Relaxed surfaces of Sc11Te16 (P2/m)

Miller indices refer to the conventional cell with roughly a = 7.1 Å, b = 16.4 Å, c = 13.7 Å, beta = 100.0°. A slab's termination, or an adsorbate's site, needn't be the most stable one. Unless it was free, the lattice is the bulk crystal's, which may come from another functional.

A (131) slab (66 Sc and 96 Te atoms), relaxed in r2SCAN+rVV10 with the first 63 atoms held:
162
Lattice="16.5153 0 0 -4.2714 24.0171 0 0 0 27.8582" pbc="T T F"
Sc 1.216 16.97 11.619
Te 0.496 19.793 11.73
Sc 4.776 7.737 11.793
Te 4.016 10.638 11.913
Sc 8.068 22.627 11.931
Te -0.125 10.599 11.95
Te 3.396 1.445 12.133
Sc -0.885 13.5 12.07
Sc 2.676 4.267 12.244
Te -1.55 16.289 12.276
Te 1.974 7.096 12.417
Te 14.351 7.071 12.44
Sc -2.231 19.069 12.405
Sc 13.598 9.866 12.639
Te -2.86 21.936 12.581
Sc 0.615 0.773 12.756
Te 12.933 12.704 12.768
Te 12.312 3.548 12.946
Te -0.068 3.568 12.927
Sc 11.549 6.409 13.042
Te 11.558 18.352 13.085
Te 10.861 9.225 13.242
Sc 10.889 21.174 13.298
Te 10.269 0.001 13.429
Te 14.409 0.02 13.412
Sc 1.946 12.053 13.456
Sc 9.568 2.824 13.602
Te 9.522 14.864 13.617
Sc 8.778 17.688 13.717
Te 8.852 5.663 13.794
Sc 8.163 8.495 13.929
Te 3.954 20.502 13.93
Te 8.1 20.505 13.928
Te 7.474 11.326 14.064
Sc 3.276 23.318 14.141
Te 6.803 2.126 14.242
Sc 6.757 14.166 14.256
Sc 14.38 4.937 14.402
Te 1.916 16.97 14.446
Te 6.057 16.988 14.429
Te 5.464 7.764 14.616
Sc 1.165 19.832 14.56
Sc 4.776 10.581 14.816
Te 0.496 22.655 14.773
Te -0.122 13.421 14.931
Te 4.014 13.442 14.912
Te 3.392 4.286 15.09
Sc -0.805 16.217 15.102
Sc 2.728 7.123 15.219
Te -1.602 19.071 15.277
Te 1.974 9.918 15.418
Te 14.351 9.894 15.441
Sc -2.231 21.937 15.453
Te 1.36 0.701 15.582
Sc 13.65 12.723 15.614
Te 12.93 15.545 15.725
Sc 0.695 3.489 15.788
Te -0.065 6.391 15.908
Te 12.309 6.351 15.945
Sc 3.986 18.38 15.927
Sc 11.549 9.253 16.066
Te 11.558 21.214 16.128
Sc 15.11 0.02 16.239
Te 5.731 18.439 7.365
Te 4.406 23.833 7.63
Te 3.947 14.977 7.927
Sc 4.934 21.08 7.964
Te 1.79 11.329 8.342
Sc 3.078 17.666 8.316
Te 2.246 20.488 8.338
Te 5.39 2.24 8.519
Te -1.047 22.807 8.55
Sc 1.745 23.375 8.622
Te -0.246 7.92 8.822
Te 0.455 16.841 8.8
Te 4.144 7.702 8.924
Sc 1.343 14.103 8.853
Te 14.154 4.328 8.973
Sc 4.414 4.911 9.103
Sc -0.874 10.682 9.192
Te -1.576 13.483 9.195
Sc 2.63 1.444 9.435
Te 1.814 4.213 9.451
Sc 5.859 16.411 9.491
Te -2.94 19.182 9.578
Sc 13.66 6.936 9.702
Te 12.899 9.944 9.73
Te 11.468 15.54 9.728
Te -0.058 0.699 9.946
Te 12.249 0.681 9.924
Sc -3.526 21.984 9.86
Te 9.431 12.09 10.14
Sc 12.226 12.783 10.084
Sc 11.802 3.603 10.169
Sc 1.962 9.087 10.154
Te 10.909 6.339 10.258
Sc 10.986 18.333 10.36
Te 10.2 21.177 10.398
Sc 9.554 0.099 10.457
Te 5.938 21.183 10.536
Te 8.877 2.897 10.749
Te 8.169 17.623 10.763
Sc 9 14.786 10.887
Te 7.46 8.541 11.117
Te 3.954 17.709 11.081
Sc 3.189 20.491 11.178
Sc 6.94 11.297 11.326
Te 6.148 14.124 11.304
Te 2.463 23.34 11.341
Sc 6.149 2.185 11.38
Te 1.963 14.161 11.562
Te 5.478 4.938 11.692
Te 10.836 12.048 16.102
Te 14.372 2.833 16.319
Sc 9.393 5.698 16.526
Sc 10.202 14.815 16.47
Te 9.584 17.663 16.507
Te 10.172 2.869 16.58
Sc 8.869 20.503 16.682
Te 8.867 8.447 16.756
Te 8.099 23.29 16.783
Sc 7.336 2.199 16.969
Te 7.468 14.088 17.129
Te 3.888 23.379 17.095
Te 6.103 19.814 17.333
Sc 6.78 16.903 17.387
Te 1.855 19.834 17.479
Sc 1.082 22.68 17.492
Te 5.405 10.647 17.62
Sc 4.678 13.427 17.633
Te 6.888 4.9 17.713
Sc 14.346 7.889 17.67
Sc 0.427 13.674 17.68
Sc 4.128 4.18 17.772
Te 4.064 16.261 17.937
Te -0.102 16.349 18.035
Sc -0.942 19.145 17.979
Te 4.868 1.447 18.148
Te 3.438 7.039 18.15
Sc 2.689 9.878 18.126
Te -1.53 21.881 18.297
Sc 10.471 0.576 18.374
Sc 13.61 15.556 18.433
Te -2.026 12.735 18.549
Te 1.395 3.528 18.673
Sc 0.671 6.315 18.663
Sc 11.817 12.063 18.689
Te 12.197 9.309 18.941
Sc 14.967 2.883 19.031
Te 0.058 9.102 19.016
Te 15.871 0.16 19.069
Te 2.43 12.562 19.232
Sc 10.29 17.634 19.217
Te 13.125 18.203 19.28
Te 10.938 14.732 19.359
Te 14.545 5.682 19.533
Te 9.827 20.511 19.528
Sc 8.976 23.324 19.541
Te 12.379 2.007 19.949
Sc 7.135 19.919 19.894
Te 7.643 17.16 20.22
Te 6.329 22.556 20.499

A (10-2) slab (88 Sc and 128 Te atoms), relaxed in r2SCAN+rVV10:
216
Lattice="18.0077 0 0 0 32.9113 0 0 0 25.596" pbc="T T F"
Te 8.334 24.659 7.338
Te 4.459 0.012 7.52
Te 4.488 12.34 7.545
Te 4.451 16.462 7.516
Te 4.459 28.843 7.517
Te 4.522 4.217 7.604
Te 4.53 8.137 7.554
Te 4.478 20.631 7.589
Te 4.511 24.621 7.564
Te 8.435 8.203 7.656
Sc 2.864 10.212 7.83
Sc 2.848 26.704 7.833
Te 8.446 12.485 7.946
Sc 6.339 2.111 8.027
Te 8.562 3.942 7.954
Sc 6.334 18.53 8.04
Te 8.54 20.424 7.971
Te 8.436 28.907 7.961
Te 8.554 -0.003 8.085
Sc 6.686 6.1 8.117
Sc 6.652 10.22 8.096
Sc 6.399 14.482 8.05
Te 8.54 16.465 8.085
Sc 6.577 22.445 8.11
Sc 6.548 26.796 8.109
Sc 6.416 30.965 8.056
Te 15.916 2.022 9.443
Te 11.939 6.142 9.426
Te 15.914 14.426 9.437
Te 15.925 18.447 9.436
Te 11.946 22.552 9.374
Sc 10.187 24.671 9.421
Te 11.932 26.799 9.426
Te 15.935 30.916 9.433
Te 11.937 2.055 9.526
Te 11.923 10.302 9.492
Te 11.931 14.394 9.52
Te 11.927 18.498 9.507
Te 11.929 30.86 9.499
Sc 13.956 0.019 9.878
Te 15.926 6.199 9.928
Te 15.924 10.26 9.926
Sc 13.956 16.431 9.877
Te 15.875 22.615 9.876
Te 15.867 26.751 9.87
Sc 9.039 2.097 10.043
Sc 13.948 4.171 9.957
Sc 13.859 8.237 9.959
Sc 13.923 12.27 9.972
Sc 9.053 14.332 10.049
Sc 13.993 20.494 9.972
Sc 13.936 24.676 9.968
Sc 13.997 28.879 9.972
Sc 9.028 18.531 10.067
Sc 9.043 30.811 10.072
Sc 17.828 0.045 10.159
Te 2.003 2.013 10.227
Te 2.011 14.444 10.23
Sc 17.813 16.419 10.158
Te 1.988 18.438 10.222
Te 2.005 30.924 10.226
Te 2.065 6.168 10.331
Te 2.036 22.583 10.338
Sc 4.124 0.028 10.405
Te 1.995 10.323 10.369
Sc 4.117 16.464 10.408
Te 1.993 26.791 10.368
Sc 4.081 4.134 10.452
Sc 4.077 8.181 10.498
Sc 4.032 20.564 10.474
Sc 4.102 12.399 10.567
Sc 4.005 24.587 10.565
Sc 4.091 28.887 10.567
Te 6.172 2.066 10.855
Te 6.187 6.142 10.882
Te 6.145 10.31 10.876
Te 6.169 14.411 10.86
Te 6.162 18.514 10.858
Te 6.172 22.605 10.861
Te 6.133 26.759 10.856
Te 6.17 30.877 10.862
Te 9.535 8.212 12.113
Te 9.497 24.676 12.133
Te 9.498 -0.001 12.161
Te 9.514 4.062 12.167
Sc 11.543 6.108 12.219
Te 9.496 12.415 12.185
Te 9.499 16.449 12.16
Te 9.513 20.525 12.151
Te 9.5 28.857 12.176
Sc 11.549 22.535 12.33
Sc 11.51 10.363 12.356
Sc 11.629 2.048 12.456
Sc 11.628 14.398 12.467
Sc 11.616 18.501 12.454
Sc 11.522 26.855 12.456
Sc 11.606 30.865 12.462
Te 13.717 -0.001 12.676
Te 13.716 16.456 12.674
Te 13.648 28.838 12.75
Te 13.634 4.103 12.765
Te 17.671 4.074 12.846
Sc 15.655 6.15 12.779
Sc 6.747 8.22 12.76
Te 13.569 8.22 12.803
Te 17.762 8.231 12.826
Sc 15.656 10.312 12.802
Te 13.646 12.365 12.775
Te 17.677 12.378 12.843
Te 13.642 20.533 12.753
Te 17.673 20.547 12.821
Sc 15.663 22.599 12.794
Sc 6.564 24.691 12.836
Te 13.557 24.68 12.77
Te 17.75 24.691 12.793
Sc 15.663 26.761 12.817
Te 17.685 28.809 12.831
Te 17.602 0.001 12.92
Te 17.602 16.456 12.922
Sc 1.705 2.046 13.134
Sc 1.789 6.057 13.14
Sc 1.695 14.41 13.142
Sc 1.683 18.513 13.129
Sc 1.682 30.863 13.14
Sc 1.801 22.549 13.24
Sc 1.762 10.376 13.266
Te 3.813 0.001 13.435
Te 3.811 4.054 13.42
Te 3.798 12.387 13.445
Te 3.812 16.462 13.436
Te 3.815 20.497 13.411
Sc 1.768 26.803 13.377
Te 3.797 28.849 13.429
Te 3.814 8.235 13.463
Te 3.776 24.699 13.483
Te 7.141 2.034 14.734
Te 7.178 6.152 14.74
Te 7.139 10.306 14.735
Te 7.149 14.398 14.738
Te 7.142 18.5 14.736
Te 7.166 22.602 14.72
Te 7.124 26.769 14.715
Te 7.139 30.845 14.741
Sc 9.22 4.024 15.029
Sc 9.306 8.324 15.031
Sc 9.209 20.512 15.029
Sc 9.279 12.348 15.122
Sc 9.234 24.73 15.098
Sc 9.23 28.777 15.144
Te 11.317 6.121 15.228
Sc 9.194 16.447 15.188
Te 11.316 22.588 15.227
Sc 9.187 32.883 15.191
Te 11.275 10.328 15.258
Te 11.246 26.744 15.265
Te 11.306 1.988 15.37
Te 11.323 14.473 15.374
Sc 13.506 16.492 15.438
Te 11.3 18.467 15.366
Te 11.308 30.898 15.369
Sc 13.491 32.867 15.437
Sc 4.268 2.1 15.524
Sc 4.283 14.38 15.529
Sc 4.258 18.58 15.547
Sc 17.322 4.032 15.624
Sc 17.382 8.235 15.628
Sc 17.325 12.418 15.624
Sc 17.395 20.641 15.624
Sc 17.459 24.674 15.637
Sc 17.37 28.74 15.639
Sc 4.272 30.814 15.553
Te 15.452 6.161 15.726
Te 15.444 10.296 15.72
Sc 17.363 16.48 15.719
Te 15.394 22.652 15.67
Te 15.392 26.712 15.668
Sc 17.362 32.892 15.718
Te 1.382 2.051 16.097
Te 1.384 14.414 16.089
Te 1.38 18.517 16.076
Te 1.388 22.609 16.104
Te 1.374 30.857 16.07
Te 15.383 1.996 16.163
Te 1.379 6.113 16.17
Sc 3.123 8.24 16.175
Te 1.365 10.359 16.222
Te 15.393 14.465 16.16
Te 15.404 18.486 16.159
Te 1.372 26.769 16.17
Te 15.402 30.89 16.153
Te 4.756 0.003 17.511
Sc 6.894 1.946 17.54
Sc 6.763 6.116 17.487
Sc 6.734 10.466 17.486
Te 4.771 16.447 17.511
Sc 6.912 18.429 17.546
Sc 6.659 22.691 17.5
Sc 6.625 26.811 17.479
Te 4.875 4.004 17.635
Te 4.771 12.487 17.625
Sc 6.976 14.382 17.556
Te 4.749 28.969 17.642
Sc 6.972 30.8 17.569
Te 4.865 20.426 17.65
Sc 10.463 6.207 17.763
Sc 10.446 22.699 17.766
Te 4.875 24.708 17.94
Te 8.8 8.29 18.032
Te 8.833 12.28 18.007
Te 8.781 24.774 18.042
Te 8.789 28.694 17.992
Te 8.852 4.068 18.079
Te 8.86 16.449 18.08
Te 8.823 20.572 18.051
Te 8.852 32.9 18.076
Te 4.977 8.252 18.258

A (001) slab (44 Sc and 64 Te atoms), relaxed in r2SCAN+rVV10:
108
Lattice="14.2353 0 0 0 16.4557 0 0 0 28.4305" pbc="T T F"
Sc 0.08 0.049 8.043
Sc 3.573 10.245 8.074
Sc 10.661 10.25 8.07
Te 11.823 0.021 8.995
Te 11.917 12.398 9.046
Te 4.79 0.012 9.054
Te 8.367 2.041 9.142
Te 1.297 2.145 9.118
Te 4.757 4.174 9.105
Te 11.885 4.164 9.09
Te 1.197 6.142 9.117
Te 8.305 6.132 9.094
Te 4.844 8.147 9.093
Te 11.951 8.145 9.063
Te 1.094 10.305 9.076
Te 8.201 10.311 9.081
Te 4.808 12.398 9.057
Te 1.286 14.353 9.083
Te 8.363 14.431 9.129
Sc 5.949 2.116 10.651
Sc 12.996 2.183 10.734
Sc 5.994 14.496 10.715
Sc 2.601 0.028 10.817
Sc 9.473 0.038 10.793
Sc 9.526 4.112 10.752
Sc 2.5 4.245 10.832
Sc 6.051 6.044 10.837
Sc 13.126 6.056 10.834
Sc 2.337 8.133 10.764
Sc 9.448 8.107 10.753
Sc 9.459 12.437 10.838
Sc 13.06 14.426 10.787
Sc 5.904 10.273 10.918
Sc 12.991 10.264 10.907
Sc 2.425 12.307 10.879
Te 0.058 0.01 12.5
Te 10.719 2.047 12.519
Te 3.589 2.087 12.527
Te 0.079 4.071 12.538
Te 10.713 6.192 12.519
Te 0.004 8.229 12.508
Te 7.121 8.226 12.514
Te 3.55 10.273 12.538
Te 10.633 10.286 12.495
Te 0.013 12.352 12.458
Te 7.104 12.361 12.497
Te 3.599 14.38 12.492
Te 10.734 14.432 12.486
Te 7.155 0.014 12.571
Te 7.183 4.069 12.573
Te 3.639 6.225 12.552
Sc 5.925 2.098 14.198
Sc 13.06 2.086 14.198
Sc 2.383 8.228 14.215
Sc 9.5 8.228 14.215
Sc 5.941 14.37 14.232
Sc 13.076 14.358 14.233
Te 8.266 2.024 15.945
Te 1.166 2.076 15.939
Te 11.897 4.094 15.934
Te 1.215 6.183 15.892
Te 8.367 6.169 15.936
Te 4.761 8.226 15.922
Te 11.879 8.229 15.916
Te 1.127 10.231 15.878
Te 8.288 10.263 15.911
Te 4.686 12.385 15.892
Te 11.818 12.387 15.857
Te 1.176 14.369 15.903
Te 8.282 14.409 15.912
Te 4.708 16.446 15.931
Te 11.846 16.442 15.86
Te 4.752 4.103 15.972
Sc 6.009 6.192 17.523
Sc 13.096 6.183 17.512
Sc 5.94 2.03 17.644
Sc 9.542 4.019 17.593
Sc 2.34 4.148 17.551
Sc 5.875 10.4 17.596
Sc 12.95 10.412 17.594
Sc 2.265 12.211 17.598
Sc 2.164 16.428 17.614
Sc 9.528 16.418 17.637
Sc 13.006 1.96 17.716
Sc 2.428 8.322 17.666
Sc 9.553 8.348 17.677
Sc 9.474 12.344 17.678
Sc 6.005 14.272 17.696
Sc 13.051 14.339 17.779
Te 10.638 2.025 19.302
Te 3.479 2.103 19.347
Te 10.8 6.145 19.349
Te 14.157 8.309 19.338
Te 3.569 10.314 19.314
Te 10.696 10.324 19.337
Te 0.008 12.282 19.325
Te 7.115 12.292 19.34
Te 3.469 14.311 19.313
Te 10.633 14.415 19.288
Te 7.083 4.057 19.384
Te 14.193 4.057 19.374
Te 3.671 6.151 19.355
Te 7.05 8.311 19.367
Te 7.177 16.435 19.435
Te 14.211 16.444 19.377
Sc 1.192 6.211 20.357
Sc 8.339 6.205 20.36
Sc 4.685 16.407 20.387

A (10-1) slab (44 Sc and 64 Te atoms), relaxed in r2SCAN+rVV10 with the first 42 atoms held:
108
Lattice="14.3451 0 0 0 16.4557 0 0 0 28.3269" pbc="T T F"
Sc 5.077 2.076 11.941
Sc 5.204 6.145 11.934
Sc 5.204 10.311 11.934
Sc 5.077 14.38 11.941
Te 7.171 0 12.506
Te 10.728 2.06 12.472
Te 7.162 4.106 12.496
Te 10.732 6.183 12.473
Te 7.149 8.228 12.493
Te 10.732 10.272 12.473
Te 7.162 12.35 12.496
Te 10.728 14.396 12.472
Sc 12.711 0 12.965
Sc 12.715 4.124 13.032
Sc 12.801 8.228 13.031
Sc 12.715 12.332 13.032
Te 0.362 2.038 13.576
Te 0.399 6.139 13.599
Te 0.399 10.317 13.599
Te 0.362 14.417 13.576
Sc 2.364 0 14.163
Sc 9.537 8.228 14.163
Te 4.33 6.139 14.728
Te 4.33 10.317 14.728
Te 4.367 2.038 14.75
Te 4.367 14.417 14.75
Sc 6.359 4.124 15.295
Sc 6.272 8.228 15.296
Sc 6.359 12.332 15.295
Sc 6.362 0 15.362
Te 11.902 0 15.821
Te 11.912 4.106 15.831
Te 11.924 8.228 15.834
Te 11.912 12.35 15.831
Te 8.346 2.06 15.855
Te 8.342 6.183 15.854
Te 8.342 10.272 15.854
Te 8.346 14.396 15.855
Sc 13.996 2.076 16.386
Sc 13.87 6.145 16.393
Sc 13.87 10.311 16.393
Sc 13.996 14.38 16.386
Te 2.608 2.042 7.471
Te 2.608 14.414 7.471
Te 2.016 6.19 8.025
Te 2.016 10.266 8.025
Sc 4.45 0 8.571
Te 9.891 8.228 8.601
Sc 1.429 0 8.835
Sc 3.935 4.274 8.827
Sc 3.935 12.182 8.827
Sc 3.901 8.228 8.854
Te 9.602 4.06 8.96
Te 9.602 12.396 8.96
Te 9.578 0 9.075
Te 6.058 2.231 9.125
Te 6.058 14.225 9.125
Te 5.943 6.233 9.159
Te 5.943 10.222 9.159
Sc 11.354 6.208 9.742
Sc 11.354 10.247 9.742
Sc 11.498 2.183 9.77
Sc 11.498 14.273 9.77
Te 13.346 0 10.093
Te 13.497 4.172 10.138
Te 13.497 12.283 10.138
Te 13.537 8.228 10.163
Sc 1.153 6.144 10.743
Sc 1.153 10.312 10.743
Sc 8.386 2.119 10.754
Sc 8.386 14.337 10.754
Te 3.116 0 11.204
Te 3.09 4.116 11.508
Te 3.09 12.339 11.508
Te 3.093 8.228 11.591
Te 1.607 4.132 16.833
Te 1.601 8.228 16.759
Te 1.607 12.323 16.833
Te 1.64 0 16.894
Sc 10.704 2.113 17.63
Sc 3.555 6.133 17.575
Sc 3.555 10.323 17.575
Sc 10.704 14.342 17.63
Te 5.479 0 18.17
Te 5.527 4.139 18.174
Te 5.546 8.228 18.195
Te 5.527 12.317 18.174
Sc 7.437 1.996 18.512
Sc 7.639 6.075 18.542
Sc 7.639 10.381 18.542
Sc 7.437 14.46 18.512
Sc 11.476 8.228 18.637
Te 13.13 2.035 19.177
Te 13.13 14.421 19.177
Te 9.473 0 19.269
Te 13.123 6.132 19.285
Te 13.123 10.324 19.285
Te 9.364 3.988 19.375
Te 9.364 12.468 19.375
Sc 0.877 8.228 19.505
Sc 0.906 4 19.587
Sc 0.906 12.456 19.587
Sc 0.925 0 19.654
Te 9.006 8.228 19.931
Te 2.653 6.178 20.291
Te 2.653 10.277 20.291
Te 2.43 2.066 20.722
Te 2.43 14.39 20.722

A (122) slab (66 Sc and 96 Te atoms), relaxed in r2SCAN+rVV10 with the first 66 atoms held:
162
Lattice="21.4062 0 0 -10.3753 18.755 0 0 0 28.0665" pbc="T T F"
Te 5.642 2.947 11.743
Te 11.166 12.39 11.73
Sc 8.273 12.293 11.915
Sc 0.328 16.919 11.881
Te -0.126 2.788 12.035
Te 5.381 12.189 12.097
Sc 2.455 12.124 12.203
Sc 18.396 2.685 12.301
Te 8.704 0.258 12.413
Te 15.456 2.624 12.38
Te 14.224 9.648 12.391
Te -0.434 11.986 12.376
Sc 11.289 9.588 12.5
Sc 5.742 0.159 12.594
Te 2.87 0.11 12.683
Te 8.343 9.467 12.722
Sc 0 0 12.885
Te 2.688 9.288 13.047
Te 8.161 18.645 13.086
Sc 5.289 18.596 13.175
Sc -0.258 9.167 13.269
Te 11.465 6.769 13.393
Te -3.193 9.107 13.378
Te -4.425 16.131 13.39
Te 2.327 18.497 13.356
Sc -7.365 16.07 13.468
Sc 8.575 6.631 13.567
Te 5.65 6.566 13.673
Te 11.157 15.967 13.735
Sc 10.703 1.836 13.889
Sc 2.758 6.462 13.854
Te -0.135 6.365 14.04
Te 5.389 15.808 14.026
Sc -3.06 6.311 14.151
Sc 2.505 15.639 14.257
Te 8.71 3.866 14.372
Te 15.456 6.24 14.362
Te -7.181 13.258 14.38
Te -0.435 15.606 14.351
Sc 5.804 3.79 14.55
Sc 11.319 13.15 14.54
Te 2.885 3.725 14.694
Te 8.401 13.063 14.672
Sc 13.461 8.298 14.858
Te 18.521 3.533 15.044
Te 2.63 12.872 15.023
Sc 15.602 3.447 15.177
Sc -0.288 12.807 15.167
Te 12.697 3.338 15.337
Te -3.194 12.731 15.345
Te 5.95 0.991 15.366
Te 11.465 10.357 15.355
Sc 3.01 0.958 15.46
Sc 8.575 10.286 15.565
Te 0.126 0.789 15.69
Te 5.65 10.231 15.677
Sc -5.188 14.76 15.828
Sc 2.758 10.135 15.862
Te 15.765 0.629 15.982
Te -0.135 10.031 16.044
Sc -3.06 9.966 16.15
Sc 12.881 0.526 16.249
Te 9.941 0.465 16.327
Te 8.708 7.489 16.338
Te 15.456 9.827 16.323
Te -7.187 16.855 16.36
Te 7.69 17.014 7.447
Te 5.19 4.567 7.678
Te 14.255 2.305 8.103
Sc 16.246 0.289 8.185
Te -0.176 4.617 8.332
Te 4.874 14.117 8.446
Sc 7.567 14.366 8.537
Te 8.586 2.219 8.632
Sc 2.633 4.326 8.634
Te 2.695 1.603 8.915
Sc 11.456 1.929 8.963
Sc 5.54 2.203 9.032
Te 8.151 11.556 8.986
Te -4.56 9.03 9.228
Te 18.254 1.935 9.319
Te 1.083 18.012 9.296
Sc -0.086 1.939 9.397
Te 2.348 11.277 9.407
Sc 5.196 11.418 9.416
Te 5.418 8.569 9.591
Te 11.235 8.756 9.61
Te -4.655 18.097 9.693
Sc -1.799 18.213 9.669
Sc 14.24 8.544 9.842
Sc 16.048 3.807 9.946
Te 14.048 5.816 9.927
Sc 8.221 8.796 10.014
Te 10.896 17.943 10.083
Sc 2.595 8.653 10.33
Te -1.644 15.46 10.303
Sc 8.094 17.799 10.304
Te -0.387 8.456 10.365
Te 5.049 17.748 10.449
Te 8.439 5.943 10.622
Sc 11.315 6.08 10.73
Te -7.374 15.195 10.681
Sc -4.491 15.33 10.73
Sc -2.688 10.296 10.886
Te 2.639 5.811 11.042
Sc -0.309 5.615 11.104
Te -4.443 12.54 11.105
Te 8.132 15.069 11.175
Te 18.151 5.44 11.293
Sc 5.17 14.965 11.278
Te 11.515 3.211 11.43
Te 2.297 14.874 11.428
Sc 8.558 3.158 11.494
Sc 14.177 12.582 11.698
Sc 5.728 7.434 16.416
Te 8.367 16.581 16.529
Te 2.789 7.27 16.623
Sc 11.254 16.643 16.613
Te -2.844 7.135 16.943
Sc -0.288 16.344 16.992
Te 2.586 16.504 17.077
Sc 5.533 16.53 17.11
Te 12.733 7.029 17.35
Sc 15.57 7.034 17.322
Te 11.412 13.915 17.334
Te 5.924 4.587 17.359
Sc 8.54 13.724 17.36
Te -3.206 16.308 17.411
Te 0.14 4.32 17.577
Sc 3.024 4.436 17.608
Sc 18.629 4.336 17.939
Te 5.76 13.793 17.946
Sc -4.909 18.584 17.859
Sc 12.8 4.232 17.995
Sc -2.962 13.504 18.042
Te -0.137 13.726 17.997
Te 15.704 4.22 18.055
Sc 5.852 11.02 18.334
Te 8.71 11.05 18.333
Sc 0.258 1.436 18.353
Te 3.192 1.629 18.373
Te -5.807 13.467 18.472
Sc 7.84 6.157 18.591
Te 2.995 10.86 18.665
Sc 9.844 1.882 18.758
Sc -5.469 10.697 18.895
Te 12.645 1.531 19.017
Te -2.689 10.802 18.996
Sc 8.429 17.84 19.037
Te 18.945 1.817 19.092
Te 10.128 4.64 19.141
Sc 3.005 8.104 19.297
Te 5.95 8.169 19.352
Te 11.25 17.549 19.39
Te 7.336 0.995 19.509
Sc -2.7 7.967 19.628
Te 5.838 17.422 19.705
Te 0.18 8.403 19.913
Sc 0.239 5.677 20.046
Te 15.876 8.134 20.071
Te 3.015 5.395 20.356
Te -2.487 5.355 20.678

A (011) slab (22 Sc and 32 Te atoms), relaxed in r2SCAN+rVV10 with the first 26 atoms held:
54
Lattice="7.1176 0 0 -2.3524 21.3041 0 0 0 24.0861" pbc="T T F"
Te 1.185 9.027 10.033
Sc 4.723 1.031 10.059
Te 5.932 3.683 10.112
Sc 2.394 11.679 10.086
Te 3.583 14.346 10.079
Te 1.183 19.669 10.067
Te 4.809 7.399 11.342
Te 2.362 2.135 11.382
Sc 3.559 4.739 11.402
Sc 5.958 10.136 11.391
Te 0.021 12.765 11.378
Sc -1.176 15.391 11.402
Te 4.732 18.075 11.371
Sc -1.158 20.813 11.433
Sc 2.366 8.457 12.629
Te 5.899 0.498 12.695
Te 1.185 5.8 12.687
Te 3.58 11.159 12.695
Te 1.183 16.487 12.683
Sc 2.307 19.162 12.693
Te 4.756 4.255 13.961
Sc 5.958 6.918 14.037
Te 0.014 9.574 13.988
Te 4.744 14.907 13.983
Te 0.017 20.265 14.035
Sc -1.158 17.607 14.07
Te 5.343 6.813 6.96
Te 3.643 17.479 7.146
Te 3.534 1.735 7.371
Te 1.31 12.509 7.392
Sc 4.43 4.374 7.81
Sc 2.296 15.167 7.79
Te 4.744 10.584 8.706
Te -0.174 15.969 8.727
Sc -1.473 18.528 8.741
Te -2.344 21.3 8.725
Sc 3.619 7.889 8.822
Sc -1.06 13.152 8.826
Sc 1.297 2.578 8.887
Te 2.075 5.383 8.897
Sc 7.071 0.11 15.236
Sc 2.272 5.3 15.179
Sc 2.26 16.003 15.179
Te 3.545 7.944 15.326
Te 1.438 13.265 15.299
Te 3.551 18.644 15.327
Te 1.614 2.508 15.383
Sc 2.778 10.778 15.354
Sc 6.325 3.511 16.194
Sc -0.963 14.081 16.246
Te 0.003 6.197 16.647
Te -0.032 16.761 16.677
Te 4.785 11.781 16.927
Te 5.258 1.134 17.021
